Relaxed crystal structures

PdSbSe (P213), relaxed in PBE:
{"group": "P2_13", "cell": {"a": 6.422}, "sites": [["Pd", "4a", 0.254, 0.254, 0.254], ["Sb", "4a", 0.6262, 0.6262, 0.6262], ["Se", "4a", 0.8677, 0.8677, 0.8677]]}

PtSbS (P213), relaxed in PBE:
{"group": "P2_13", "cell": {"a": 6.276}, "sites": [["Pt", "4a", 0.26, 0.26, 0.26], ["Sb", "4a", 0.6267, 0.6267, 0.6267], ["S", "4a", 0.8621, 0.8621, 0.8621]]}

IrSbSe (P213), relaxed in PBE:
{"group": "P2_13", "cell": {"a": 6.265}, "sites": [["Ir", "4a", 0.2552, 0.2552, 0.2552], ["Sb", "4a", 0.625, 0.625, 0.625], ["Se", "4a", 0.8706, 0.8706, 0.8706]]}

PtSiSb (P213), relaxed in PBE:
{"group": "P2_13", "cell": {"a": 6.218}, "sites": [["Pt", "4a", 0.278, 0.278, 0.278], ["Sb", "4a", 0.6226, 0.6226, 0.6226], ["Si", "4a", 0.8682, 0.8682, 0.8682]]}

OsSbSe (P213), relaxed in PBE:
{"group": "P2_13", "cell": {"a": 6.266}, "sites": [["Os", "4a", 0.2656, 0.2656, 0.2656], ["Sb", "4a", 0.6164, 0.6164, 0.6164], ["Se", "4a", 0.8728, 0.8728, 0.8728]]}

OsSb2 (Pa-3), relaxed in PBE:
{"group": "Pa-3", "cell": {"a": 6.506}, "sites": [["Os", "4a", 0, 0, 0], ["Sb", "8c", 0.3659, 0.3659, 0.3659]]}

PtSbP (P213), relaxed in PBE:
{"group": "P2_13", "cell": {"a": 6.154}, "sites": [["Pt", "4a", 0.2695, 0.2695, 0.2695], ["Sb", "4a", 0.631, 0.631, 0.631], ["P", "4a", 0.8687, 0.8687, 0.8687]]}

PtSbAs (P213), relaxed in PBE:
{"group": "P2_13", "cell": {"a": 6.31}, "sites": [["Pt", "4a", 0.2596, 0.2596, 0.2596], ["Sb", "4a", 0.6294, 0.6294, 0.6294], ["As", "4a", 0.8714, 0.8714, 0.8714]]}

RhSbSe (P213), relaxed in PBE:
{"group": "P2_13", "cell": {"a": 6.256}, "sites": [["Rh", "4a", 0.2553, 0.2553, 0.2553], ["Sb", "4a", 0.626, 0.626, 0.626], ["Se", "4a", 0.8718, 0.8718, 0.8718]]}

RhSbAs (P213), relaxed in PBE:
{"group": "P2_13", "cell": {"a": 6.229}, "sites": [["Rh", "4a", 0.2672, 0.2672, 0.2672], ["Sb", "4a", 0.6231, 0.6231, 0.6231], ["As", "4a", 0.8723, 0.8723, 0.8723]]}

IrSiSb (P213), relaxed in PBE:
{"group": "P2_13", "cell": {"a": 6.234}, "sites": [["Ir", "4a", 0.2946, 0.2946, 0.2946], ["Sb", "4a", 0.5536, 0.5536, 0.5536], ["Si", "4a", 0.9146, 0.9146, 0.9146]]}
